Relaxed structures from a DFT study of the reaction SiH2Cl* → SiHCl* + H* (decomposition of an adsorbed fragment; the group's H moves to a surface Si atom that is three or more bonds from its site, and its Si atom bonds to a surface Si atom that is two bonds from its site) at the two atoms of one dimer (Si-SiH2Cl and Ge-Cl) on otherwise clean Si(001)-2×1

They can include metastable forms and reference structures, such as a clean host or a free molecule. Learned potentials proposed many of the starting structures, and made any amorphous part.

A slab (Cl2GeH34Si112), relaxed in r2SCAN+rVV10 with the first 64 atoms held:
149
Lattice="15.3748 0 0 0 15.3748 0 0 0 25" pbc="T T F"
H 1.922 0.789 6
H 5.766 0.789 6
H 9.609 0.789 6
H 13.453 0.789 6
H 1.922 3.055 6
H 5.766 3.055 6
H 9.609 3.055 6
H 13.453 3.055 6
H 1.922 4.633 6
H 5.766 4.633 6
H 9.609 4.633 6
H 13.453 4.633 6
H 1.922 6.899 6
H 5.766 6.899 6
H 9.609 6.899 6
H 13.453 6.899 6
H 1.922 8.476 6
H 5.766 8.476 6
H 9.609 8.476 6
H 13.453 8.476 6
H 1.922 10.742 6
H 5.766 10.742 6
H 9.609 10.742 6
H 13.453 10.742 6
H 1.922 12.32 6
H 5.766 12.32 6
H 9.609 12.32 6
H 13.453 12.32 6
H 1.922 14.586 6
H 5.766 14.586 6
H 9.609 14.586 6
H 13.453 14.586 6
Si 1.922 1.922 6.968
Si 5.766 1.922 6.968
Si 9.609 1.922 6.968
Si 13.453 1.922 6.968
Si 1.922 5.766 6.968
Si 5.766 5.766 6.968
Si 9.609 5.766 6.968
Si 13.453 5.766 6.968
Si 1.922 9.609 6.968
Si 5.766 9.609 6.968
Si 9.609 9.609 6.968
Si 13.453 9.609 6.968
Si 1.922 13.453 6.968
Si 5.766 13.453 6.968
Si 9.609 13.453 6.968
Si 13.453 13.453 6.968
Si 0 1.922 8.327
Si 3.844 1.922 8.327
Si 7.687 1.922 8.327
Si 11.531 1.922 8.327
Si 0 5.766 8.327
Si 3.844 5.766 8.327
Si 7.687 5.766 8.327
Si 11.531 5.766 8.327
Si 0 9.609 8.327
Si 3.844 9.609 8.327
Si 7.687 9.609 8.327
Si 11.531 9.609 8.327
Si 0 13.453 8.327
Si 3.844 13.453 8.327
Si 7.687 13.453 8.327
Si 11.531 13.453 8.327
Si 3.871 0.001 9.685
Si 7.635 0.011 9.7
Si 11.543 0.009 9.702
Si 0.001 3.839 9.677
Si 3.881 3.836 9.67
Si 7.647 3.839 9.672
Si 11.607 3.833 9.668
Si 3.846 7.694 9.679
Si 7.624 7.688 9.679
Si 11.577 7.7 9.67
Si 15.333 7.693 9.675
Si 3.893 11.528 9.691
Si 7.66 11.529 9.699
Si 11.571 11.523 9.708
Si 15.354 11.532 9.692
Si 15.325 15.372 9.676
Si 9.636 3.824 10.89
Si 9.608 7.738 10.902
Si 1.902 15.37 10.935
Si 9.583 0.028 11
Si 1.948 3.855 10.963
Si 1.893 7.69 10.958
Si 1.941 11.518 10.961
Si 9.61 11.515 10.994
Si 5.759 3.825 11.114
Si 13.496 3.836 11.115
Si 5.725 7.704 11.119
Si 13.453 7.709 11.124
Si 13.438 15.357 11.133
Si 5.747 0.001 11.155
Si 5.782 11.519 11.155
Si 13.471 11.523 11.154
Si 9.67 5.773 12.118
Si 1.917 1.913 12.257
Si 9.53 1.997 12.343
Si 1.951 5.77 12.288
Si 1.925 9.606 12.292
Si 9.587 9.58 12.344
Si 1.916 13.456 12.265
Si 9.593 13.458 12.311
Si 13.517 1.912 12.519
Si 5.681 5.761 12.466
Si 13.564 5.765 12.485
Si 5.741 1.927 12.565
Si 5.711 9.596 12.575
Si 13.471 9.607 12.574
Si 5.743 13.448 12.556
Si 13.468 13.449 12.563
Si 7.8 5.761 13.467
Si 11.512 5.782 13.63
Si 0.136 1.806 13.816
Si 11.497 1.882 13.785
Si 3.716 2.021 13.802
Si 3.72 5.743 13.818
Si 0.145 5.899 13.829
Si 0.117 9.475 13.834
Si 3.687 9.635 13.823
Si 11.42 9.684 13.81
Si 3.721 13.339 13.811
Si 11.434 13.337 13.826
Si 7.763 13.54 13.824
Si 0.122 13.551 13.813
Si 7.732 1.903 13.898
Si 7.719 9.494 13.876
Si 0.998 3.858 14.527
Si 10.593 3.865 14.507
Si 0.998 11.507 14.532
Si 2.842 15.367 14.546
Si 8.67 11.516 14.586
Si 10.452 15.319 14.551
Ge 10.801 7.649 14.947
Si 8.28 3.995 14.966
Si 8.367 7.468 14.98
Si 3.095 7.685 15.016
Si 3.221 3.865 15.202
Si 3.216 11.505 15.229
Si 10.892 11.509 15.23
Si 8.253 0.01 15.254
Si 0.662 7.686 15.311
Si 0.62 15.364 15.282
H 6.127 5.72 16.323
H 3.749 7.683 16.36
Si 7.612 5.758 16.461
Cl 11.583 7.452 16.975
Cl 8.075 5.724 18.461

A slab (Cl2GeH34Si112), relaxed in r2SCAN+rVV10 with the first 64 atoms held:
149
Lattice="15.3748 0 0 0 15.3748 0 0 0 25" pbc="T T F"
H 1.922 0.789 6
H 5.766 0.789 6
H 9.609 0.789 6
H 13.453 0.789 6
H 1.922 3.055 6
H 5.766 3.055 6
H 9.609 3.055 6
H 13.453 3.055 6
H 1.922 4.633 6
H 5.766 4.633 6
H 9.609 4.633 6
H 13.453 4.633 6
H 1.922 6.899 6
H 5.766 6.899 6
H 9.609 6.899 6
H 13.453 6.899 6
H 1.922 8.476 6
H 5.766 8.476 6
H 9.609 8.476 6
H 13.453 8.476 6
H 1.922 10.742 6
H 5.766 10.742 6
H 9.609 10.742 6
H 13.453 10.742 6
H 1.922 12.32 6
H 5.766 12.32 6
H 9.609 12.32 6
H 13.453 12.32 6
H 1.922 14.586 6
H 5.766 14.586 6
H 9.609 14.586 6
H 13.453 14.586 6
Si 1.922 1.922 6.968
Si 5.766 1.922 6.968
Si 9.609 1.922 6.968
Si 13.453 1.922 6.968
Si 1.922 5.766 6.968
Si 5.766 5.766 6.968
Si 9.609 5.766 6.968
Si 13.453 5.766 6.968
Si 1.922 9.609 6.968
Si 5.766 9.609 6.968
Si 9.609 9.609 6.968
Si 13.453 9.609 6.968
Si 1.922 13.453 6.968
Si 5.766 13.453 6.968
Si 9.609 13.453 6.968
Si 13.453 13.453 6.968
Si 0 1.922 8.327
Si 3.844 1.922 8.327
Si 7.687 1.922 8.327
Si 11.531 1.922 8.327
Si 0 5.766 8.327
Si 3.844 5.766 8.327
Si 7.687 5.766 8.327
Si 11.531 5.766 8.327
Si 0 9.609 8.327
Si 3.844 9.609 8.327
Si 7.687 9.609 8.327
Si 11.531 9.609 8.327
Si 0 13.453 8.327
Si 3.844 13.453 8.327
Si 7.687 13.453 8.327
Si 11.531 13.453 8.327
Si 3.873 0.003 9.694
Si 7.65 0.003 9.706
Si 11.523 0.006 9.712
Si 15.312 0.001 9.681
Si 3.894 3.837 9.665
Si 7.671 3.841 9.679
Si 11.596 3.833 9.675
Si 15.364 3.84 9.679
Si 3.861 7.694 9.676
Si 7.64 7.692 9.674
Si 11.57 7.701 9.669
Si 15.33 7.689 9.671
Si 3.9 11.527 9.682
Si 7.665 11.528 9.691
Si 11.558 11.522 9.704
Si 15.349 11.531 9.684
Si 1.894 0 10.938
Si 1.954 3.844 10.94
Si 9.642 3.819 10.929
Si 1.9 7.687 10.942
Si 9.612 7.723 10.917
Si 1.944 11.529 10.939
Si 9.577 0.019 11.041
Si 9.601 11.498 10.998
Si 13.425 0.004 11.141
Si 5.773 3.83 11.104
Si 13.489 3.836 11.126
Si 5.74 7.705 11.114
Si 13.452 7.693 11.116
Si 5.784 11.519 11.142
Si 13.468 11.529 11.138
Si 5.758 0.009 11.161
Si 9.709 5.775 12.141
Si 1.919 1.921 12.264
Si 1.945 5.765 12.27
Si 1.914 9.609 12.269
Si 9.562 9.572 12.34
Si 9.588 13.428 12.322
Si 1.918 13.452 12.263
Si 9.571 1.97 12.376
Si 5.743 5.763 12.462
Si 13.514 5.767 12.502
Si 13.468 9.603 12.535
Si 5.744 13.443 12.545
Si 13.468 13.451 12.542
Si 5.755 1.947 12.568
Si 13.468 1.929 12.552
Si 5.762 9.597 12.567
Si 7.852 5.782 13.488
Si 11.48 5.713 13.676
Si 0.114 1.814 13.807
Si 3.726 2.037 13.804
Si 11.456 1.999 13.829
Si 3.768 5.659 13.8
Si 0.129 5.872 13.8
Si 0.104 9.49 13.814
Si 11.434 9.633 13.756
Si 3.73 9.718 13.798
Si 3.726 13.341 13.803
Si 7.753 13.392 13.808
Si 11.451 13.4 13.802
Si 0.11 13.557 13.803
Si 7.736 2.056 13.906
Si 7.756 9.528 13.886
Si 2.855 0.001 14.537
Si 1.002 3.844 14.539
Si 2.863 7.682 14.53
Si 0.984 11.523 14.541
Si 8.485 0.018 14.746
Si 10.74 0.01 14.779
Ge 10.822 7.633 14.935
Si 10.818 3.921 14.973
Si 8.435 4.07 15.002
Si 8.369 7.5 14.998
Si 10.786 11.498 14.964
Si 8.396 11.487 15.05
Si 3.227 3.851 15.265
Si 0.642 7.677 15.27
Si 3.209 11.527 15.263
Si 0.633 15.372 15.26
H 6.106 5.745 16.247
Si 7.586 5.773 16.45
H 7.893 11.525 16.452
Cl 11.653 7.589 16.962
Cl 7.936 5.787 18.48

A slab (Cl2GeH34Si112, net moment 2 μB), relaxed in r2SCAN+rVV10 with the first 64 atoms held:
149
Lattice="15.3748 0 0 0 15.3748 0 0 0 25" pbc="T T F"
H 1.922 0.789 6
H 5.766 0.789 6
H 9.609 0.789 6
H 13.453 0.789 6
H 1.922 3.055 6
H 5.766 3.055 6
H 9.609 3.055 6
H 13.453 3.055 6
H 1.922 4.633 6
H 5.766 4.633 6
H 9.609 4.633 6
H 13.453 4.633 6
H 1.922 6.899 6
H 5.766 6.899 6
H 9.609 6.899 6
H 13.453 6.899 6
H 1.922 8.476 6
H 5.766 8.476 6
H 9.609 8.476 6
H 13.453 8.476 6
H 1.922 10.742 6
H 5.766 10.742 6
H 9.609 10.742 6
H 13.453 10.742 6
H 1.922 12.32 6
H 5.766 12.32 6
H 9.609 12.32 6
H 13.453 12.32 6
H 1.922 14.586 6
H 5.766 14.586 6
H 9.609 14.586 6
H 13.453 14.586 6
Si 1.922 1.922 6.968
Si 5.766 1.922 6.968
Si 9.609 1.922 6.968
Si 13.453 1.922 6.968
Si 1.922 5.766 6.968
Si 5.766 5.766 6.968
Si 9.609 5.766 6.968
Si 13.453 5.766 6.968
Si 1.922 9.609 6.968
Si 5.766 9.609 6.968
Si 9.609 9.609 6.968
Si 13.453 9.609 6.968
Si 1.922 13.453 6.968
Si 5.766 13.453 6.968
Si 9.609 13.453 6.968
Si 13.453 13.453 6.968
Si 0 1.922 8.327
Si 3.844 1.922 8.327
Si 7.687 1.922 8.327
Si 11.531 1.922 8.327
Si 0 5.766 8.327
Si 3.844 5.766 8.327
Si 7.687 5.766 8.327
Si 11.531 5.766 8.327
Si 0 9.609 8.327
Si 3.844 9.609 8.327
Si 7.687 9.609 8.327
Si 11.531 9.609 8.327
Si 0 13.453 8.327
Si 3.844 13.453 8.327
Si 7.687 13.453 8.327
Si 11.531 13.453 8.327
Si 3.873 0.003 9.696
Si 7.648 0.003 9.707
Si 11.528 0.006 9.708
Si 15.313 0.001 9.681
Si 3.892 3.836 9.665
Si 7.666 3.84 9.674
Si 11.597 3.832 9.673
Si 15.361 3.84 9.681
Si 3.861 7.694 9.676
Si 7.641 7.692 9.681
Si 11.573 7.7 9.667
Si 15.33 7.69 9.672
Si 3.898 11.528 9.682
Si 7.66 11.528 9.687
Si 11.558 11.523 9.704
Si 15.346 11.531 9.686
Si 1.893 -0.001 10.939
Si 1.952 3.842 10.94
Si 9.638 3.81 10.916
Si 1.901 7.687 10.941
Si 9.619 7.724 10.918
Si 1.942 11.531 10.94
Si 9.581 0.02 11.03
Si 9.596 11.511 10.989
Si 13.426 0.003 11.14
Si 5.77 3.826 11.103
Si 13.485 3.834 11.129
Si 5.738 7.705 11.117
Si 13.451 7.694 11.118
Si 5.782 11.525 11.141
Si 13.464 11.531 11.143
Si 5.757 0.008 11.164
Si 9.706 5.766 12.129
Si 1.917 1.92 12.266
Si 1.944 5.764 12.267
Si 1.914 9.61 12.267
Si 9.563 9.582 12.33
Si 9.589 13.435 12.312
Si 1.916 13.452 12.267
Si 9.572 1.97 12.36
Si 5.739 5.758 12.458
Si 13.51 5.767 12.505
Si 13.463 9.603 12.541
Si 13.458 13.455 12.549
Si 5.76 1.947 12.572
Si 13.46 1.924 12.554
Si 5.757 9.603 12.562
Si 5.75 13.444 12.551
Si 7.849 5.766 13.481
Si 11.471 5.726 13.679
Si 0.109 1.811 13.809
Si 3.726 2.037 13.804
Si 11.435 1.962 13.819
Si 3.765 5.658 13.798
Si 0.13 5.871 13.796
Si 0.106 9.493 13.809
Si 11.425 9.63 13.77
Si 3.728 9.722 13.799
Si 3.727 13.343 13.803
Si 7.769 13.419 13.806
Si 11.43 13.429 13.799
Si 0.106 13.559 13.805
Si 7.752 2.028 13.9
Si 7.752 9.543 13.879
Si 2.852 0.002 14.538
Si 0.999 3.841 14.537
Si 2.865 7.684 14.528
Si 0.983 11.526 14.54
Si 8.43 0.014 14.896
Si 10.736 0.007 14.865
Ge 10.79 7.634 14.931
Si 10.805 3.904 14.957
Si 8.416 4.055 14.997
Si 8.348 7.5 14.985
Si 8.381 11.502 15.049
Si 10.782 11.518 14.98
Si 3.224 3.851 15.264
Si 0.643 7.678 15.264
Si 3.207 11.53 15.265
Si 0.629 15.371 15.265
H 6.094 5.742 16.248
Si 7.574 5.769 16.442
H 7.873 11.536 16.449
Cl 11.607 7.564 16.96
Cl 7.934 5.785 18.47

A slab (Cl2GeH34Si112), relaxed in r2SCAN+rVV10 with the first 64 atoms held:
149
Lattice="15.3748 0 0 0 15.3748 0 0 0 25" pbc="T T F"
H 1.922 0.789 6
H 5.766 0.789 6
H 9.609 0.789 6
H 13.453 0.789 6
H 1.922 3.055 6
H 5.766 3.055 6
H 9.609 3.055 6
H 13.453 3.055 6
H 1.922 4.633 6
H 5.766 4.633 6
H 9.609 4.633 6
H 13.453 4.633 6
H 1.922 6.899 6
H 5.766 6.899 6
H 9.609 6.899 6
H 13.453 6.899 6
H 1.922 8.476 6
H 5.766 8.476 6
H 9.609 8.476 6
H 13.453 8.476 6
H 1.922 10.742 6
H 5.766 10.742 6
H 9.609 10.742 6
H 13.453 10.742 6
H 1.922 12.32 6
H 5.766 12.32 6
H 9.609 12.32 6
H 13.453 12.32 6
H 1.922 14.586 6
H 5.766 14.586 6
H 9.609 14.586 6
H 13.453 14.586 6
Si 1.922 1.922 6.968
Si 5.766 1.922 6.968
Si 9.609 1.922 6.968
Si 13.453 1.922 6.968
Si 1.922 5.766 6.968
Si 5.766 5.766 6.968
Si 9.609 5.766 6.968
Si 13.453 5.766 6.968
Si 1.922 9.609 6.968
Si 5.766 9.609 6.968
Si 9.609 9.609 6.968
Si 13.453 9.609 6.968
Si 1.922 13.453 6.968
Si 5.766 13.453 6.968
Si 9.609 13.453 6.968
Si 13.453 13.453 6.968
Si 0 1.922 8.327
Si 3.844 1.922 8.327
Si 7.687 1.922 8.327
Si 11.531 1.922 8.327
Si 0 5.766 8.327
Si 3.844 5.766 8.327
Si 7.687 5.766 8.327
Si 11.531 5.766 8.327
Si 0 9.609 8.327
Si 3.844 9.609 8.327
Si 7.687 9.609 8.327
Si 11.531 9.609 8.327
Si 0 13.453 8.327
Si 3.844 13.453 8.327
Si 7.687 13.453 8.327
Si 11.531 13.453 8.327
Si 7.644 -0.001 9.708
Si 3.896 3.846 9.681
Si 7.653 3.844 9.687
Si 11.551 3.846 9.711
Si 15.347 3.845 9.683
Si 3.862 7.681 9.677
Si 7.641 7.683 9.681
Si 11.581 7.673 9.661
Si 15.329 7.685 9.673
Si 3.892 11.538 9.664
Si 7.671 11.54 9.682
Si 11.605 11.544 9.671
Si 15.365 11.535 9.678
Si 3.875 15.372 9.696
Si 11.524 15.368 9.708
Si 15.311 15.373 9.678
Si 1.893 0.002 10.934
Si 1.941 3.848 10.94
Si 9.626 7.648 10.903
Si 1.9 7.689 10.94
Si 1.952 11.532 10.939
Si 9.653 11.569 10.921
Si 9.579 3.861 10.999
Si 9.573 15.353 11.031
Si 13.466 3.848 11.137
Si 5.777 3.852 11.144
Si 5.739 7.673 11.121
Si 13.45 7.681 11.118
Si 5.769 11.545 11.103
Si 13.493 11.535 11.127
Si 13.423 15.368 11.136
Si 5.758 15.365 11.172
Si 9.704 9.604 12.113
Si 1.913 1.922 12.258
Si 9.588 1.926 12.336
Si 1.918 5.768 12.27
Si 9.573 5.794 12.326
Si 1.94 9.611 12.268
Si 1.917 13.457 12.26
Si 9.57 13.419 12.384
Si 13.469 1.92 12.534
Si 13.462 5.772 12.54
Si 5.741 9.618 12.467
Si 13.495 9.605 12.508
Si 13.466 13.446 12.549
Si 5.733 1.934 12.558
Si 5.761 5.773 12.563
Si 5.754 13.42 12.576
Si 7.859 9.61 13.476
Si 11.453 9.686 13.675
Si 0.11 1.818 13.799
Si 3.711 2.038 13.806
Si 11.455 1.985 13.786
Si 3.731 5.66 13.802
Si 11.424 5.732 13.769
Si 0.105 5.886 13.809
Si 0.12 9.497 13.792
Si 3.759 9.721 13.799
Si 3.718 13.343 13.804
Si 0.11 13.569 13.798
Si 7.722 1.978 13.862
Si 7.762 5.82 13.868
Si 7.738 13.291 13.912
Si 11.471 13.342 13.854
Si 2.842 0.002 14.539
Si 0.984 3.854 14.536
Si 2.865 7.697 14.533
Si 0.982 11.531 14.52
Si 10.695 15.349 14.657
Si 8.419 15.344 14.808
Ge 10.799 7.746 14.902
Si 10.786 3.859 15.041
Si 8.356 7.876 14.968
Si 8.457 11.279 15.017
Si 8.375 3.886 15.059
Si 10.869 11.444 15.095
Si 3.195 11.529 15.248
Si 0.62 0.005 15.261
Si 3.205 3.852 15.268
Si 0.641 7.698 15.268
H 11.359 3.869 16.415
Si 7.809 9.559 16.595
Cl 5.758 9.537 16.909
Cl 11.567 7.803 16.957
H 8.429 9.532 17.947

A slab (Cl2GeH34Si112), relaxed in r2SCAN+rVV10 with the first 64 atoms held:
149
Lattice="15.3748 0 0 0 15.3748 0 0 0 25" pbc="T T F"
H 1.922 0.789 6
H 5.766 0.789 6
H 9.609 0.789 6
H 13.453 0.789 6
H 1.922 3.055 6
H 5.766 3.055 6
H 9.609 3.055 6
H 13.453 3.055 6
H 1.922 4.633 6
H 5.766 4.633 6
H 9.609 4.633 6
H 13.453 4.633 6
H 1.922 6.899 6
H 5.766 6.899 6
H 9.609 6.899 6
H 13.453 6.899 6
H 1.922 8.476 6
H 5.766 8.476 6
H 9.609 8.476 6
H 13.453 8.476 6
H 1.922 10.742 6
H 5.766 10.742 6
H 9.609 10.742 6
H 13.453 10.742 6
H 1.922 12.32 6
H 5.766 12.32 6
H 9.609 12.32 6
H 13.453 12.32 6
H 1.922 14.586 6
H 5.766 14.586 6
H 9.609 14.586 6
H 13.453 14.586 6
Si 1.922 1.922 6.968
Si 5.766 1.922 6.968
Si 9.609 1.922 6.968
Si 13.453 1.922 6.968
Si 1.922 5.766 6.968
Si 5.766 5.766 6.968
Si 9.609 5.766 6.968
Si 13.453 5.766 6.968
Si 1.922 9.609 6.968
Si 5.766 9.609 6.968
Si 9.609 9.609 6.968
Si 13.453 9.609 6.968
Si 1.922 13.453 6.968
Si 5.766 13.453 6.968
Si 9.609 13.453 6.968
Si 13.453 13.453 6.968
Si 0 1.922 8.327
Si 3.844 1.922 8.327
Si 7.687 1.922 8.327
Si 11.531 1.922 8.327
Si 0 5.766 8.327
Si 3.844 5.766 8.327
Si 7.687 5.766 8.327
Si 11.531 5.766 8.327
Si 0 9.609 8.327
Si 3.844 9.609 8.327
Si 7.687 9.609 8.327
Si 11.531 9.609 8.327
Si 0 13.453 8.327
Si 3.844 13.453 8.327
Si 7.687 13.453 8.327
Si 11.531 13.453 8.327
Si 15.312 -0.001 9.679
Si 3.897 3.847 9.683
Si 7.656 3.847 9.686
Si 15.346 3.843 9.686
Si 11.555 3.851 9.706
Si 3.863 7.68 9.677
Si 7.643 7.682 9.683
Si 11.577 7.673 9.664
Si 15.333 7.685 9.671
Si 3.892 11.538 9.667
Si 7.664 11.535 9.674
Si 11.598 11.544 9.671
Si 15.362 11.536 9.68
Si 3.874 15.371 9.697
Si 7.649 15.371 9.709
Si 11.527 15.368 9.708
Si 1.893 0.003 10.936
Si 1.942 3.846 10.941
Si 9.623 7.645 10.915
Si 1.902 7.689 10.941
Si 1.951 11.535 10.941
Si 9.637 11.566 10.912
Si 9.588 3.862 10.99
Si 9.58 15.351 11.033
Si 13.425 -0.001 11.136
Si 13.463 3.843 11.142
Si 5.781 3.852 11.144
Si 5.74 7.672 11.123
Si 13.453 7.679 11.112
Si 5.77 11.546 11.107
Si 13.486 11.543 11.127
Si 5.759 15.364 11.169
Si 9.7 9.607 12.116
Si 1.914 1.923 12.265
Si 9.593 1.937 12.312
Si 1.916 5.768 12.269
Si 9.57 5.79 12.333
Si 1.942 9.613 12.267
Si 1.913 13.459 12.265
Si 9.572 13.398 12.367
Si 13.455 1.918 12.549
Si 13.466 5.772 12.538
Si 5.738 9.617 12.468
Si 13.512 9.606 12.495
Si 5.745 1.932 12.553
Si 5.757 5.772 12.568
Si 5.76 13.424 12.58
Si 13.457 13.455 12.55
Si 7.855 9.604 13.483
Si 11.473 9.65 13.66
Si 0.103 1.816 13.804
Si 11.423 1.948 13.791
Si 3.722 2.037 13.805
Si 7.762 1.95 13.814
Si 3.727 5.66 13.804
Si 11.43 5.733 13.768
Si 0.106 5.884 13.81
Si 0.126 9.498 13.792
Si 3.757 9.723 13.802
Si 3.721 13.344 13.804
Si 11.439 13.417 13.824
Si 0.103 13.572 13.803
Si 7.755 5.832 13.886
Si 7.755 13.332 13.913
Si 2.848 0.003 14.54
Si 0.982 3.85 14.538
Si 2.863 7.698 14.536
Si 0.982 11.537 14.52
Ge 10.806 7.738 14.909
Si 10.808 11.465 14.945
Si 8.434 15.353 14.889
Si 10.737 15.371 14.87
Si 8.418 3.87 14.996
Si 10.818 3.853 15.032
Si 8.364 7.881 14.982
Si 8.417 11.293 15.013
Si 0.625 0.005 15.268
Si 3.205 3.849 15.267
Si 0.638 7.698 15.269
Si 3.195 11.532 15.252
H 11.367 3.867 16.416
Si 7.824 9.567 16.604
Cl 11.612 7.823 16.948
Cl 5.777 9.544 16.939
H 8.459 9.553 17.948

A slab (Cl2GeH34Si112), relaxed in r2SCAN+rVV10 with the first 64 atoms held:
149
Lattice="15.3748 0 0 0 15.3748 0 0 0 25" pbc="T T F"
H 1.922 0.789 6
H 5.766 0.789 6
H 9.609 0.789 6
H 13.453 0.789 6
H 1.922 3.055 6
H 5.766 3.055 6
H 9.609 3.055 6
H 13.453 3.055 6
H 1.922 4.633 6
H 5.766 4.633 6
H 9.609 4.633 6
H 13.453 4.633 6
H 1.922 6.899 6
H 5.766 6.899 6
H 9.609 6.899 6
H 13.453 6.899 6
H 1.922 8.476 6
H 5.766 8.476 6
H 9.609 8.476 6
H 13.453 8.476 6
H 1.922 10.742 6
H 5.766 10.742 6
H 9.609 10.742 6
H 13.453 10.742 6
H 1.922 12.32 6
H 5.766 12.32 6
H 9.609 12.32 6
H 13.453 12.32 6
H 1.922 14.586 6
H 5.766 14.586 6
H 9.609 14.586 6
H 13.453 14.586 6
Si 1.922 1.922 6.968
Si 5.766 1.922 6.968
Si 9.609 1.922 6.968
Si 13.453 1.922 6.968
Si 1.922 5.766 6.968
Si 5.766 5.766 6.968
Si 9.609 5.766 6.968
Si 13.453 5.766 6.968
Si 1.922 9.609 6.968
Si 5.766 9.609 6.968
Si 9.609 9.609 6.968
Si 13.453 9.609 6.968
Si 1.922 13.453 6.968
Si 5.766 13.453 6.968
Si 9.609 13.453 6.968
Si 13.453 13.453 6.968
Si 0 1.922 8.327
Si 3.844 1.922 8.327
Si 7.687 1.922 8.327
Si 11.531 1.922 8.327
Si 0 5.766 8.327
Si 3.844 5.766 8.327
Si 7.687 5.766 8.327
Si 11.531 5.766 8.327
Si 0 9.609 8.327
Si 3.844 9.609 8.327
Si 7.687 9.609 8.327
Si 11.531 9.609 8.327
Si 0 13.453 8.327
Si 3.844 13.453 8.327
Si 7.687 13.453 8.327
Si 11.531 13.453 8.327
Si 3.871 0.004 9.703
Si 7.633 0.004 9.694
Si 11.523 0.007 9.706
Si 15.302 0.001 9.687
Si 3.897 3.841 9.68
Si 7.678 3.836 9.678
Si 11.59 3.829 9.665
Si 15.359 3.841 9.686
Si 3.884 7.694 9.666
Si 7.649 7.69 9.674
Si 11.566 7.701 9.661
Si 15.323 7.69 9.676
Si 3.899 11.524 9.695
Si 7.666 11.53 9.685
Si 11.55 11.526 9.695
Si 15.342 11.53 9.69
Si 1.885 0.001 10.944
Si 9.649 3.801 10.927
Si 1.917 7.686 10.914
Si 9.617 7.706 10.915
Si 9.562 0.033 11
Si 1.944 3.842 10.961
Si 1.931 11.532 10.96
Si 9.599 11.508 10.991
Si 5.787 3.815 11.113
Si 13.475 3.819 11.116
Si 5.756 7.698 11.116
Si 13.437 7.691 11.12
Si 5.797 11.536 11.147
Si 13.452 11.549 11.13
Si 5.758 0.018 11.169
Si 13.415 0.009 11.152
Si 9.737 5.759 12.137
Si 1.922 1.916 12.293
Si 2.012 5.795 12.271
Si 1.978 9.578 12.268
Si 9.59 9.57 12.321
Si 1.918 13.459 12.288
Si 9.594 13.453 12.283
Si 9.569 1.951 12.363
Si 13.409 5.75 12.483
Si 5.791 5.75 12.457
Si 5.791 9.609 12.549
Si 13.375 9.621 12.515
Si 5.817 1.942 12.598
Si 13.418 1.929 12.57
Si 5.788 13.457 12.561
Si 13.423 13.459 12.558
Si 7.892 5.744 13.49
Si 0.055 5.725 13.72
Si 0.035 9.636 13.739
Si 0.083 1.807 13.815
Si 3.764 2.026 13.804
Si 11.426 5.617 13.751
Si 3.815 5.691 13.787
Si 3.769 9.683 13.791
Si 11.382 9.701 13.825
Si 3.754 13.36 13.801
Si 11.396 13.379 13.813
Si 0.082 13.572 13.813
Si 7.8 13.572 13.838
Si 7.81 1.973 13.946
Si 11.413 2.081 13.863
Si 7.767 9.494 13.89
Si 2.87 0.009 14.549
Si 1.08 3.788 14.529
Si 0.959 7.677 14.523
Si 1.062 11.584 14.526
Si 10.54 0.051 14.555
Si 8.695 11.54 14.585
Ge 10.852 7.627 14.917
Si 3.305 7.681 14.947
Si 8.527 4.033 14.989
Si 8.403 7.47 15.007
Si 3.286 3.865 15.23
Si 3.266 11.519 15.229
Si 10.914 11.544 15.246
Si 0.639 0.001 15.253
Si 8.326 0.038 15.254
Si 10.94 3.907 15.311
H 6.103 5.73 16.151
Si 7.577 5.713 16.414
H 3.561 7.684 16.415
Cl 11.683 7.598 16.946
Cl 7.816 5.751 18.463
